Relaxed point defects in La3Cu3Bi4 (I-43d)

Each is one defect in a periodic cell, named by the atoms that it adds and removes. Nearby atoms may have rearranged, and its site needn't be the most stable one. Unless it was free, the lattice is the bulk crystal's, which may come from another functional.

One interstitial Zn atom (Bi24Cu18La18Zn, charge -2), relaxed in r2SCAN+rVV10:
61
Lattice="0 -10.0244 0 0 0 10.0244 -15.0366 -5.0122 5.0122" pbc="T T T"
Bi -0.828 -5.813 0.851
Bi -3.358 -1.705 1.639
Cu -1.277 -9.97 2.43
La -3.763 -4.964 2.449
La -6.317 -10.054 2.528
Bi -3.407 -8.273 3.324
Bi -6.741 -6.73 3.357
La -10.07 -7.557 3.758
La -0.019 -7.553 3.761
Cu -5.056 -2.513 3.757
Bi -9.245 -10.857 4.202
Bi -0.864 -4.279 4.216
Bi -10.882 -4.24 4.206
La -2.522 -1.171 4.819
La -12.549 -11.288 4.997
Cu -7.559 -8.8 5.034
Cu -12.565 -6.335 5.043
Cu -2.555 -6.293 5.021
La -7.573 -3.797 5.03
Bi -14.197 -14.227 5.838
Bi -5.893 -10.869 5.818
Bi -4.317 -4.305 5.765
Cu -10.066 -12.548 6.25
La -5.029 -7.633 6.334
Cu -0.244 -2.529 6.344
La -15 -7.599 6.459
Bi -11.724 -8.387 6.74
Bi -1.75 -8.391 6.705
Bi -8.379 -6.741 6.717
Zn -2.741 -2.705 7.211
Cu -3.685 -10.269 7.52
La -8.824 -10.057 7.527
La -1.183 -5.176 7.542
La -11.331 -5.055 7.523
Cu -6.315 -5.061 7.526
Cu -13.793 -10.122 7.556
Bi -11.73 -11.75 8.344
Bi -8.42 -3.363 8.328
Cu -10.041 -7.546 8.781
La -5.176 -2.516 8.83
Bi -1.297 -1.324 8.844
Bi -5.859 -9.23 9.236
Bi -4.247 -5.826 9.232
Bi -14.269 -5.846 9.261
Cu -2.528 -3.687 9.796
Cu -12.517 -13.814 10.005
Cu -7.573 -11.295 10.048
La -7.538 -6.301 10.031
La -12.594 -8.782 10.057
La -2.565 -8.627 10.073
Bi -9.254 -9.215 10.834
Bi -10.852 -5.862 10.833
La -10.03 -12.551 11.288
Cu -5.092 -7.511 11.308
Bi -13.321 -11.747 11.682
Bi -6.761 -3.363 11.758
Cu -11.311 -10.026 12.526
La -13.709 -5.005 12.511
Cu -8.811 -5.06 12.552
Bi -13.406 -8.354 13.339
Cu -15.011 -12.604 13.792

One interstitial Zn atom (Bi24Cu18La18Zn, charge -1, atomic moments summing to 0.6 μB), relaxed in r2SCAN+rVV10:
61
Lattice="0 -10.0244 0 0 0 10.0244 -15.0366 -5.0122 5.0122" pbc="T T T"
Bi -0.827 -5.818 0.833
Bi -3.352 -1.712 1.638
Cu -1.283 -9.977 2.436
La -3.774 -4.984 2.44
La -6.319 -10.05 2.534
Bi -3.402 -8.273 3.323
Bi -6.734 -6.727 3.359
La -10.06 -7.552 3.766
La -0.018 -7.551 3.768
Cu -5.044 -2.509 3.753
Bi -9.24 -10.85 4.206
Bi -10.881 -4.233 4.218
Bi -0.869 -4.246 4.227
La -2.514 -1.154 4.826
La -12.539 -11.281 5.007
Cu -7.546 -8.8 5.042
Cu -12.563 -6.321 5.035
Cu -2.536 -6.294 5.014
La -7.583 -3.779 5.025
Bi -4.336 -4.338 5.738
Bi -14.212 -14.232 5.834
Bi -5.875 -10.878 5.83
Cu -10.057 -12.548 6.261
La -5.02 -7.637 6.334
Cu -0.209 -2.525 6.343
La -15 -7.588 6.429
Bi -11.729 -8.379 6.736
Bi -1.739 -8.39 6.705
Bi -8.369 -6.738 6.722
Zn -2.817 -2.757 7.206
Cu -3.698 -10.261 7.542
La -8.818 -10.055 7.535
La -1.184 -5.177 7.543
Cu -6.318 -5.056 7.53
La -11.337 -5.049 7.527
Cu -13.802 -10.102 7.56
Bi -11.734 -11.739 8.342
Bi -8.424 -3.366 8.338
Bi -1.31 -1.368 8.74
Cu -10.038 -7.541 8.778
La -5.194 -2.533 8.869
Bi -5.86 -9.239 9.239
Bi -4.251 -5.839 9.222
Bi -14.26 -5.84 9.256
Cu -2.539 -3.703 9.797
Cu -12.511 -13.798 10.002
La -7.543 -6.302 10.039
Cu -7.577 -11.296 10.06
La -12.581 -8.77 10.052
La -2.567 -8.651 10.066
Bi -9.256 -9.216 10.839
Bi -10.853 -5.86 10.835
La -10.037 -12.553 11.299
Cu -5.086 -7.516 11.302
Bi -13.326 -11.737 11.701
Bi -6.761 -3.359 11.764
Cu -11.306 -10.022 12.533
La -13.686 -4.991 12.499
Cu -8.813 -5.057 12.555
Bi -13.396 -8.35 13.34
Cu -15.013 -12.605 13.791

One interstitial Zn atom (Bi24Cu18La18Zn, charge +1, atomic moments summing to 0.6 μB), relaxed in r2SCAN+rVV10:
61
Lattice="0 -10.0244 0 0 0 10.0244 -15.0366 -5.0122 5.0122" pbc="T T T"
Bi -0.819 -5.82 0.826
Bi -3.342 -1.709 1.647
Cu -1.276 -9.983 2.434
La -3.773 -5.006 2.421
La -6.322 -10.043 2.535
Bi -3.386 -8.285 3.312
Bi -6.727 -6.723 3.356
Cu -5.024 -2.498 3.744
La -10.045 -7.545 3.783
La -0.013 -7.544 3.775
Bi -9.24 -10.849 4.22
Bi -10.882 -4.23 4.223
Bi -0.883 -4.218 4.241
La -2.503 -1.112 4.828
La -12.534 -11.278 5.03
Cu -12.556 -6.31 5.021
Cu -2.516 -6.304 5.006
La -7.607 -3.752 5.02
Cu -7.523 -8.803 5.054
Bi -4.395 -4.395 5.672
Bi -14.23 -14.243 5.828
Bi -5.846 -10.902 5.851
Cu -10.059 -12.551 6.277
La -5.027 -7.637 6.334
Cu -0.143 -2.525 6.315
La -14.999 -7.577 6.404
Bi -11.739 -8.363 6.737
Bi -1.734 -8.382 6.712
Bi -8.357 -6.727 6.724
Zn -2.914 -2.852 7.137
La -8.827 -10.039 7.541
La -1.155 -5.19 7.549
La -11.336 -5.046 7.532
Cu -6.33 -5.036 7.537
Cu -3.73 -10.227 7.566
Cu -13.807 -10.071 7.582
Bi -8.423 -3.357 8.344
Bi -11.74 -11.735 8.351
Bi -1.403 -1.465 8.611
Cu -10.032 -7.528 8.781
La -5.21 -2.536 8.93
Bi -5.861 -9.241 9.238
Bi -14.252 -5.835 9.243
Bi -4.246 -5.837 9.197
Cu -2.515 -3.735 9.864
Cu -12.507 -13.793 10.013
La -7.546 -6.289 10.039
Cu -7.59 -11.285 10.06
La -12.56 -8.767 10.051
La -2.561 -8.671 10.056
Bi -10.844 -5.847 10.847
Bi -9.252 -9.213 10.85
La -10.042 -12.552 11.306
Cu -5.07 -7.524 11.288
Bi -13.322 -11.734 11.722
Bi -6.766 -3.342 11.767
Cu -11.298 -10.022 12.543
La -13.687 -4.991 12.493
Cu -8.809 -5.049 12.565
Bi -13.387 -8.35 13.351
Cu -15.006 -12.6 13.801

One interstitial B atom (BBi24Cu18La18, charge +3), loosely relaxed in r2SCAN+rVV10:
61
Lattice="0 -10.0244 0 0 0 10.0244 -15.0366 -5.0122 5.0122" pbc="T T T"
Bi -0.815 -5.817 0.796
Bi -3.315 -1.676 1.69
La -6.269 -9.998 2.499
Cu -1.258 -9.994 2.495
La -3.728 -4.985 2.54
Bi -3.32 -8.299 3.332
Bi -6.71 -6.71 3.325
La -10.03 -7.561 3.781
La 0.001 -7.523 3.764
Cu -4.951 -2.494 3.768
Bi -9.196 -10.873 4.169
Bi -10.856 -4.217 4.2
Bi -0.827 -4.191 4.19
La -12.521 -11.276 4.992
Cu -7.493 -8.773 5.013
Cu -12.512 -6.288 4.998
Cu -2.494 -6.237 5.016
La -7.525 -3.795 5.036
La -2.475 -1.217 4.993
Bi -14.23 -14.236 5.809
Bi -5.821 -10.816 5.788
Bi -4.233 -4.198 5.857
Cu -10.019 -12.549 6.224
La -5.024 -7.51 6.24
La -15 -7.518 6.292
Bi -11.736 -8.359 6.68
Bi -1.706 -8.277 6.733
Bi -8.33 -6.695 6.731
Cu -13.79 -10.052 7.532
La -8.767 -10.021 7.489
Cu -3.724 -9.957 7.504
La -11.316 -5.042 7.514
La -1.189 -4.973 7.494
Cu -6.315 -4.937 7.719
Bi -11.709 -11.773 8.323
Bi -1.633 -1.658 8.297
Bi -8.397 -3.293 8.351
Cu -10.076 -7.551 8.745
La -4.873 -2.313 8.682
Bi -5.8 -9.178 9.225
Bi -14.24 -5.817 9.212
Bi -4.142 -5.815 9.274
B -6.017 -4.444 9.73
Cu -12.53 -13.803 10.027
Cu -7.507 -11.266 9.981
La -12.554 -8.796 10.004
Cu -2.424 -3.69 10.044
La -2.463 -8.795 10.057
La -7.667 -6.505 10.086
Bi -9.271 -9.299 10.811
Bi -10.877 -5.838 10.846
Cu -15.005 -7.52 11.241
La -10.075 -12.573 11.277
Cu -4.986 -7.53 11.314
Bi -13.353 -11.72 11.71
Bi -6.746 -3.303 11.655
Cu -11.305 -10.018 12.519
La -13.798 -5 12.526
Cu -8.811 -5.071 12.567
Bi -13.352 -8.316 13.322
Cu -15 -12.507 13.793

One interstitial B atom (BBi24Cu18La18, charge +1), relaxed in r2SCAN+rVV10:
61
Lattice="0 -10.0244 0 0 0 10.0244 -15.0366 -5.0122 5.0122" pbc="T T T"
Bi -0.802 -5.817 0.815
Bi -3.297 -1.667 1.693
La -6.271 -9.994 2.496
Cu -1.249 -9.988 2.491
La -3.743 -4.98 2.516
Bi -3.321 -8.299 3.322
Bi -6.702 -6.71 3.33
Cu -4.964 -2.481 3.749
La -10.028 -7.558 3.765
Bi -9.201 -10.876 4.175
Bi -10.852 -4.228 4.209
Bi -0.821 -4.187 4.184
La -12.52 -11.294 5.002
Cu -7.489 -8.772 5.018
Cu -12.505 -6.291 4.996
Cu -2.495 -6.226 5.01
La -7.498 -3.774 5.005
La -2.482 -1.216 5.007
Bi -14.212 -14.22 5.821
Bi -5.819 -10.82 5.811
Bi -4.215 -4.176 5.843
Cu -10.001 -12.552 6.23
La -15 -7.511 6.283
La -5.02 -7.496 6.256
Bi -11.726 -8.362 6.679
Bi -1.709 -8.271 6.715
Bi -8.334 -6.691 6.727
Cu -13.763 -10.053 7.531
La -8.774 -10.021 7.501
Cu -3.748 -9.959 7.507
La -11.307 -5.043 7.517
La -1.211 -4.972 7.512
Cu -6.309 -4.941 7.653
Bi -11.693 -11.762 8.332
Bi -1.614 -1.648 8.312
Bi -8.379 -3.304 8.366
La -4.868 -2.361 8.724
La -15.027 -12.518 8.777
Cu -10.084 -7.569 8.755
Bi -5.829 -9.188 9.209
Bi -14.236 -5.816 9.205
Bi -4.14 -5.763 9.261
B -6.118 -4.476 9.676
Cu -12.522 -13.807 10.027
Cu -7.514 -11.262 10.002
La -12.539 -8.795 10.025
La -2.474 -8.791 10.04
Cu -2.398 -3.706 10.022
La -7.688 -6.46 10.095
Bi -9.28 -9.305 10.844
Bi -10.897 -5.868 10.866
Cu -15.002 -7.516 11.244
La -10.068 -12.586 11.301
Cu -4.984 -7.526 11.274
Bi -6.761 -3.306 11.645
Bi -13.357 -11.722 11.715
Cu -11.312 -10.046 12.516
La -13.794 -5.006 12.531
Cu -8.803 -5.06 12.572
Bi -13.361 -8.342 13.341
Cu -15.012 -12.513 13.79

One interstitial B atom (BBi24Cu18La18, charge -1), relaxed in r2SCAN+rVV10:
61
Lattice="0 -10.0244 0 0 0 10.0244 -15.0366 -5.0122 5.0122" pbc="T T T"
Bi -0.795 -5.815 0.834
Bi -3.284 -1.677 1.704
La -6.27 -10.042 2.481
Cu -1.238 -9.991 2.527
La -3.77 -5.01 2.468
Bi -6.705 -6.734 3.326
Bi -3.32 -8.343 3.351
La -10.015 -7.55 3.762
La -0.004 -7.491 3.773
Cu -4.981 -2.501 3.751
Bi -9.221 -10.871 4.167
Bi -10.864 -4.21 4.183
Bi -0.84 -4.173 4.184
La -12.539 -11.261 5.011
Cu -7.486 -8.791 5.006
Cu -12.499 -6.272 4.994
Cu -2.503 -6.219 5.011
La -7.51 -3.774 5.034
La -2.496 -1.234 5.025
Bi -14.209 -14.213 5.831
Bi -5.824 -10.83 5.805
Bi -4.225 -4.186 5.851
Cu -10.052 -12.529 6.212
La -15.005 -7.516 6.277
La -5.025 -7.484 6.277
Bi -11.738 -8.332 6.679
Bi -1.716 -8.268 6.708
Bi -8.32 -6.687 6.721
Cu -13.779 -10.04 7.537
La -8.822 -10.014 7.481
Cu -3.764 -9.973 7.51
La -11.288 -5.012 7.528
La -1.222 -4.976 7.507
Cu -6.32 -4.892 7.678
Bi -11.706 -11.71 8.317
Bi -8.419 -3.263 8.278
Bi -1.641 -1.649 8.307
Cu -10.078 -7.548 8.751
La -4.923 -2.413 8.755
Bi -5.84 -9.186 9.201
Bi -14.226 -5.814 9.214
Bi -4.042 -5.886 9.297
B -5.949 -4.555 9.759
Cu -12.526 -13.776 10.023
Cu -7.525 -11.282 9.988
La -12.541 -8.787 10.017
Cu -2.389 -3.721 10.01
La -2.47 -8.806 10.051
La -7.653 -6.411 10.064
Bi -9.272 -9.279 10.829
Bi -10.886 -5.854 10.856
La -10.045 -12.574 11.255
Cu -4.963 -7.585 11.291
Cu -15.003 -7.509 11.252
Bi -13.347 -11.7 11.719
Bi -6.734 -3.344 11.652
Cu -11.307 -10.026 12.515
La -13.807 -4.99 12.528
Cu -8.792 -5.05 12.565
Bi -13.357 -8.329 13.338
Cu -15.018 -12.501 13.796

One interstitial B atom (BBi24Cu18La18, atomic moments summing to 0.6 μB), loosely relaxed in r2SCAN+rVV10:
61
Lattice="0 -10.0244 0 0 0 10.0244 -15.0366 -5.0122 5.0122" pbc="T T T"
Bi -0.798 -5.815 0.825
Bi -3.29 -1.671 1.7
La -6.269 -10.019 2.491
Cu -1.243 -9.989 2.503
La -3.747 -4.99 2.496
Bi -3.32 -8.321 3.335
Bi -6.704 -6.72 3.329
La -10.022 -7.554 3.762
Cu -4.97 -2.485 3.757
Bi -9.214 -10.873 4.173
Bi -10.861 -4.215 4.196
Bi -0.832 -4.181 4.182
La -12.532 -11.276 5.007
Cu -7.49 -8.784 5.013
Cu -12.501 -6.281 4.995
Cu -2.495 -6.227 5.008
La -7.504 -3.772 5.026
La -2.485 -1.223 5.015
Bi -14.209 -14.216 5.826
Bi -5.818 -10.82 5.811
Bi -4.216 -4.183 5.847
Cu -10.028 -12.538 6.223
La -14.999 -7.513 6.281
La -5.022 -7.492 6.266
Bi -11.732 -8.347 6.681
Bi -1.709 -8.269 6.712
Bi -8.33 -6.693 6.723
Cu -13.771 -10.049 7.538
La -8.803 -10.022 7.494
Cu -3.752 -9.966 7.508
La -11.294 -5.026 7.521
La -1.217 -4.977 7.51
Cu -6.308 -4.933 7.648
Bi -11.699 -11.738 8.324
Bi -8.389 -3.293 8.319
Bi -1.625 -1.648 8.311
La -4.893 -2.381 8.736
La -15.029 -12.513 8.78
Cu -10.083 -7.559 8.754
Bi -5.835 -9.189 9.21
Bi -14.23 -5.819 9.207
Bi -4.103 -5.808 9.28
B -6.072 -4.5 9.686
Cu -12.521 -13.797 10.025
Cu -7.517 -11.278 9.997
La -12.54 -8.794 10.021
La -2.474 -8.788 10.045
Cu -2.392 -3.709 10.019
La -7.672 -6.441 10.083
Bi -9.279 -9.298 10.837
Bi -10.89 -5.863 10.863
Cu -15.003 -7.517 11.248
La -10.058 -12.581 11.279
Cu -4.975 -7.541 11.285
Bi -13.352 -11.715 11.715
Bi -6.742 -3.323 11.657
Cu -11.312 -10.038 12.517
La -13.802 -5.001 12.528
Cu -8.798 -5.053 12.572
Bi -13.359 -8.335 13.341
Cu -15.012 -12.509 13.794

One interstitial B atom (BBi24Cu18La18, charge +2, atomic moments summing to 0.6 μB), relaxed in r2SCAN+rVV10:
61
Lattice="0 -10.0244 0 0 0 10.0244 -15.0366 -5.0122 5.0122" pbc="T T T"
Bi -0.809 -5.824 0.807
Bi -3.305 -1.672 1.692
La -6.267 -9.993 2.496
Cu -1.25 -9.992 2.492
La -3.737 -4.987 2.531
Bi -3.321 -8.307 3.327
Bi -6.701 -6.706 3.331
La -10.027 -7.552 3.771
Cu -4.959 -2.488 3.758
Bi -9.198 -10.871 4.169
Bi -10.854 -4.223 4.202
Bi -0.825 -4.191 4.184
La -12.522 -11.287 4.996
Cu -7.489 -8.771 5.014
Cu -12.511 -6.29 4.994
Cu -2.494 -6.236 5.01
La -7.51 -3.779 5.024
La -2.482 -1.223 4.997
Bi -14.21 -14.223 5.821
Bi -5.821 -10.823 5.804
Bi -4.224 -4.185 5.854
Cu -10.013 -12.55 6.225
La -5.02 -7.505 6.242
La -15.006 -7.514 6.282
Bi -11.732 -8.361 6.675
Bi -1.707 -8.273 6.721
Bi -8.329 -6.688 6.733
Cu -13.775 -10.052 7.53
La -8.77 -10.019 7.492
Cu -3.731 -9.956 7.5
La -11.324 -5.044 7.511
La -1.201 -4.979 7.503
Cu -6.311 -4.936 7.696
Bi -11.694 -11.763 8.333
Bi -1.63 -1.659 8.306
Bi -8.405 -3.3 8.362
Cu -10.08 -7.554 8.747
La -4.877 -2.331 8.696
La -15.026 -12.526 8.774
Bi -5.821 -9.186 9.21
Bi -14.24 -5.819 9.208
Bi -4.131 -5.803 9.271
B -6.053 -4.452 9.714
Cu -12.525 -13.808 10.028
Cu -7.51 -11.263 9.989
La -12.545 -8.787 10.013
La -2.463 -8.805 10.049
Cu -2.414 -3.703 10.032
La -7.671 -6.491 10.091
Bi -9.266 -9.291 10.829
Bi -10.884 -5.858 10.862
Cu -15.007 -7.521 11.242
La -10.077 -12.569 11.286
Cu -4.982 -7.532 11.293
Bi -13.351 -11.717 11.712
Bi -6.778 -3.291 11.671
Cu -11.308 -10.023 12.514
La -13.8 -5.008 12.527
Cu -8.803 -5.063 12.565
Bi -13.36 -8.333 13.335
Cu -15.006 -12.514 13.791

One interstitial Fe atom (Bi24Cu18FeLa18, charge +2, atomic moments summing to 3.6 μB), loosely relaxed in r2SCAN+rVV10:
61
Lattice="0 -10.0244 0 0 0 10.0244 -15.0366 -5.0122 5.0122" pbc="T T T"
Bi -0.811 -5.817 0.819
Bi -3.309 -1.67 1.682
La -6.248 -9.967 2.53
Cu -1.248 -10.003 2.493
La -3.759 -4.992 2.498
Bi -3.307 -8.306 3.31
Bi -6.717 -6.712 3.323
La -10.035 -7.551 3.777
Cu -4.918 -2.462 3.797
Bi -9.214 -10.849 4.211
Bi -10.85 -4.218 4.211
Bi -0.822 -4.189 4.192
La -12.531 -11.273 5.015
Cu -7.514 -8.768 5.021
Cu -12.525 -6.273 4.992
Cu -2.485 -6.246 4.99
La -2.456 -1.216 4.994
La -7.533 -3.774 5.056
Bi -14.224 -14.214 5.817
Bi -5.824 -10.812 5.8
Bi -4.192 -4.205 5.799
La -5.005 -7.525 6.218
Cu -10.057 -12.541 6.252
La -15.02 -7.512 6.284
Bi -11.741 -8.344 6.686
Bi -1.684 -8.277 6.696
Bi -8.338 -6.719 6.703
Cu -6.263 -5.047 7.448
Cu -13.788 -10.035 7.53
La -8.787 -10.018 7.503
Cu -3.699 -9.938 7.478
La -11.34 -5.039 7.514
La -1.218 -4.988 7.508
Bi -11.723 -11.734 8.336
Bi -8.388 -3.315 8.339
Bi -1.617 -1.661 8.307
La -4.811 -2.33 8.59
La -15.025 -12.529 8.775
Cu -10.076 -7.554 8.755
Bi -5.815 -9.241 9.205
Bi -14.225 -5.815 9.208
Bi -4.178 -5.832 9.219
Fe -6.29 -4.268 9.731
Cu -12.517 -13.788 10.032
Cu -7.449 -11.348 10.008
La -12.541 -8.784 10.021
La -2.464 -8.766 10.028
Cu -2.442 -3.724 10.032
La -7.653 -6.591 10.062
Bi -9.262 -9.342 10.831
Bi -10.854 -5.842 10.85
La -10.047 -12.569 11.306
Cu -14.993 -7.521 11.256
Cu -4.978 -7.544 11.273
Bi -13.329 -11.71 11.721
Bi -6.79 -3.191 11.964
Cu -11.294 -10.032 12.541
La -13.786 -4.996 12.528
Cu -8.796 -5.069 12.575
Bi -13.351 -8.331 13.341
Cu -15.008 -12.5 13.781

One interstitial Fe atom (Bi24Cu18FeLa18, charge +4), loosely relaxed in r2SCAN+rVV10:
61
Lattice="0 -10.0244 0 0 0 10.0244 -15.0366 -5.0122 5.0122" pbc="T T T"
Bi -0.789 -5.804 0.798
Bi -3.285 -1.714 1.724
La -6.231 -9.977 2.523
Cu -1.248 -10.003 2.504
La -3.734 -5.016 2.485
Bi -3.292 -8.309 3.316
Bi -6.751 -6.747 3.291
La -10.029 -7.564 3.772
La -0.001 -7.516 3.763
Cu -4.925 -2.466 3.79
Bi -9.213 -10.866 4.221
Bi -10.839 -4.237 4.244
Bi -0.789 -4.208 4.218
La -12.523 -11.26 5.013
Cu -7.494 -8.777 5.009
Cu -12.531 -6.275 4.995
Cu -2.488 -6.256 5.005
La -7.53 -3.803 5.02
La -2.441 -1.233 5.026
Bi -14.268 -14.243 5.788
Bi -5.797 -10.808 5.787
Bi -4.213 -4.246 5.756
Cu -10.081 -12.536 6.243
La -15.001 -7.518 6.298
La -4.979 -7.546 6.256
Bi -11.73 -8.328 6.703
Bi -1.701 -8.282 6.723
Bi -8.311 -6.748 6.714
Cu -6.255 -5.042 7.381
Cu -13.774 -10.027 7.533
La -8.798 -9.967 7.493
Cu -3.728 -10.004 7.517
La -11.349 -5.047 7.503
La -1.233 -4.985 7.517
Bi -8.338 -3.198 8.223
Bi -11.746 -11.766 8.315
Bi -1.654 -1.708 8.306
La -4.899 -2.461 8.698
Cu -10.046 -7.516 8.767
Bi -5.814 -9.284 9.239
Bi -14.218 -5.809 9.227
Bi -4.245 -5.737 9.269
Fe -6.515 -4.267 9.675
Cu -12.522 -13.778 10.044
Cu -7.485 -11.363 10.032
La -12.532 -8.773 10.012
La -2.504 -8.772 10.026
La -7.53 -6.343 10.021
Cu -2.418 -3.731 10.042
Bi -9.234 -9.292 10.797
Bi -10.797 -5.786 10.797
La -10.027 -12.553 11.327
Cu -4.963 -7.555 11.27
Cu -14.99 -7.517 11.267
Bi -13.313 -11.733 11.745
Bi -6.764 -3.251 11.937
Cu -11.274 -10.023 12.532
La -13.807 -4.996 12.53
Cu -8.813 -5.053 12.611
Bi -13.312 -8.3 13.319
Cu -15.014 -12.496 13.788

One interstitial Fe atom (Bi24Cu18FeLa18, atomic moments summing to 1.9 μB), relaxed in r2SCAN+rVV10:
61
Lattice="0 -10.0244 0 0 0 10.0244 -15.0366 -5.0122 5.0122" pbc="T T T"
Bi -0.805 -5.829 0.823
Bi -3.304 -1.682 1.691
La -6.267 -9.979 2.505
Cu -1.248 -10.018 2.5
La -3.782 -5.004 2.477
Bi -3.315 -8.327 3.314
Bi -6.714 -6.71 3.316
La -10.03 -7.537 3.77
Cu -4.948 -2.47 3.777
Bi -9.227 -10.846 4.212
Bi -10.867 -4.217 4.22
Bi -0.817 -4.201 4.189
La -12.531 -11.277 5.014
Cu -7.506 -8.778 5.009
Cu -12.526 -6.275 5.003
Cu -2.487 -6.261 4.981
La -2.472 -1.238 5.012
La -7.526 -3.773 5.053
Bi -14.225 -14.221 5.823
Bi -5.815 -10.821 5.804
Bi -4.179 -4.211 5.785
La -5.005 -7.534 6.22
Cu -10.054 -12.534 6.253
La -15.021 -7.52 6.283
Bi -11.738 -8.344 6.702
Bi -1.693 -8.305 6.699
Bi -8.349 -6.722 6.685
Cu -6.265 -5.068 7.397
Cu -13.782 -10.035 7.533
La -8.788 -10.017 7.516
Cu -3.741 -9.985 7.507
La -11.306 -5.039 7.535
La -1.245 -5.002 7.508
Bi -11.724 -11.734 8.342
Bi -8.4 -3.289 8.347
Bi -1.644 -1.685 8.318
La -4.909 -2.437 8.66
La -15.026 -12.535 8.775
Cu -10.041 -7.535 8.773
Bi -5.831 -9.221 9.202
Bi -4.111 -5.883 9.195
Bi -14.226 -5.826 9.217
Fe -6.167 -4.237 9.675
Cu -12.518 -13.792 10.041
Cu -7.506 -11.299 10.018
La -12.521 -8.775 10.025
La -2.483 -8.787 10.029
La -7.559 -6.343 10.003
Cu -2.43 -3.74 10.034
Bi -9.231 -9.241 10.846
Bi -10.839 -5.833 10.864
La -10.043 -12.544 11.304
Cu -15 -7.531 11.263
Cu -4.962 -7.548 11.264
Bi -13.34 -11.711 11.72
Bi -6.814 -3.216 11.932
Cu -11.285 -10.018 12.533
La -13.794 -5.005 12.53
Cu -8.802 -5.036 12.607
Bi -13.359 -8.337 13.346
Cu -15.02 -12.513 13.783

One interstitial Fe atom (Bi24Cu18FeLa18, charge -2), loosely relaxed in r2SCAN+rVV10:
61
Lattice="0 -10.0244 0 0 0 10.0244 -15.0366 -5.0122 5.0122" pbc="T T T"
Bi -0.802 -5.86 0.869
La -0.009 -2.516 1.296
Bi -3.315 -1.658 1.725
La -6.31 -10.038 2.501
Cu -1.283 -10.023 2.525
La -3.82 -5.005 2.463
Bi -3.356 -8.35 3.302
Bi -6.753 -6.719 3.315
La -10.048 -7.534 3.763
La -0.021 -7.532 3.777
Cu -5.024 -2.472 3.75
Bi -9.259 -10.847 4.199
Bi -10.889 -4.215 4.196
Bi -0.832 -4.198 4.201
Cu -2.53 -6.269 4.918
La -12.556 -11.291 5.014
Cu -7.531 -8.789 5.01
Cu -12.545 -6.282 5.004
La -7.559 -3.746 5.002
La -2.526 -1.324 5.1
Bi -4.312 -4.289 5.713
Bi -14.247 -14.239 5.829
Bi -5.855 -10.833 5.84
Cu -10.046 -12.551 6.261
La -5.028 -7.546 6.251
Bi -11.746 -8.344 6.713
Bi -1.724 -8.306 6.662
Bi -8.381 -6.719 6.679
La -8.812 -10.021 7.515
Cu -3.779 -9.973 7.546
La -11.315 -5.028 7.519
Cu -6.322 -5.025 7.473
La -1.282 -5.028 7.542
Cu -13.796 -10.043 7.553
Fe -3.144 -3.686 7.908
Bi -11.737 -11.736 8.335
Bi -8.378 -3.326 8.321
Bi -1.645 -1.588 8.347
Cu -10.034 -7.516 8.775
La -4.993 -2.498 8.805
Bi -4.291 -5.877 9.133
Bi -5.882 -9.191 9.215
Bi -14.235 -5.826 9.199
Cu -12.518 -13.793 10.031
Cu -7.527 -11.301 10.007
La -12.545 -8.768 10.028
La -2.524 -8.731 10.012
La -7.532 -6.26 9.998
Cu -2.421 -3.78 10.184
Bi -9.235 -9.22 10.836
Bi -10.849 -5.832 10.848
La -10.029 -12.537 11.271
Cu -14.989 -7.496 11.275
Cu -5.045 -7.54 11.293
Bi -13.339 -11.726 11.712
Bi -6.756 -3.324 11.73
Cu -11.308 -10.023 12.529
La -13.812 -5.009 12.508
Cu -8.804 -5.026 12.548
Bi -13.372 -8.332 13.354
Cu -15.027 -12.554 13.77

One interstitial Fe atom (Bi24Cu18FeLa18, charge +1, atomic moments summing to 2.8 μB), loosely relaxed in r2SCAN+rVV10:
61
Lattice="0 -10.0244 0 0 0 10.0244 -15.0366 -5.0122 5.0122" pbc="T T T"
Bi -0.809 -5.822 0.821
Bi -3.313 -1.68 1.679
La -6.254 -9.969 2.516
Cu -1.248 -10.012 2.493
La -3.775 -5 2.485
Bi -3.312 -8.317 3.308
Bi -6.716 -6.711 3.313
La -10.032 -7.541 3.778
Cu -4.926 -2.467 3.794
Bi -9.221 -10.845 4.209
Bi -10.862 -4.21 4.211
Bi -0.826 -4.192 4.19
La -12.531 -11.274 5.014
Cu -7.509 -8.768 5.011
Cu -12.523 -6.273 4.997
Cu -2.488 -6.252 4.985
La -2.461 -1.226 4.996
La -7.534 -3.773 5.073
Bi -14.219 -14.215 5.822
Bi -5.82 -10.808 5.793
Bi -4.195 -4.211 5.802
La -5.005 -7.525 6.222
Cu -10.053 -12.538 6.251
La -15.022 -7.516 6.281
Bi -11.741 -8.347 6.694
Bi -1.686 -8.292 6.694
Bi -8.346 -6.723 6.691
Cu -13.789 -10.035 7.529
La -8.786 -10.02 7.504
Cu -3.715 -9.956 7.488
Cu -6.27 -5.059 7.46
La -11.313 -5.037 7.521
La -1.232 -4.997 7.508
Bi -11.725 -11.734 8.335
Bi -8.383 -3.287 8.342
Bi -1.626 -1.671 8.31
La -4.859 -2.359 8.595
La -15.027 -12.532 8.773
Cu -10.067 -7.551 8.762
Bi -5.819 -9.232 9.204
Bi -4.133 -5.861 9.202
Bi -14.222 -5.823 9.207
Fe -6.239 -4.283 9.77
Cu -12.517 -13.79 10.034
Cu -7.464 -11.323 10.008
La -12.532 -8.783 10.022
La -2.468 -8.777 10.029
La -7.62 -6.499 10.03
Cu -2.444 -3.73 10.026
Bi -9.242 -9.293 10.84
Bi -10.847 -5.837 10.854
La -10.045 -12.553 11.295
Cu -4.96 -7.551 11.263
Cu -14.995 -7.525 11.257
Bi -13.334 -11.711 11.72
Bi -6.812 -3.191 11.97
Cu -11.289 -10.023 12.536
La -13.79 -5.001 12.528
Cu -8.807 -5.061 12.59
Bi -13.353 -8.331 13.342
Cu -15.011 -12.507 13.782
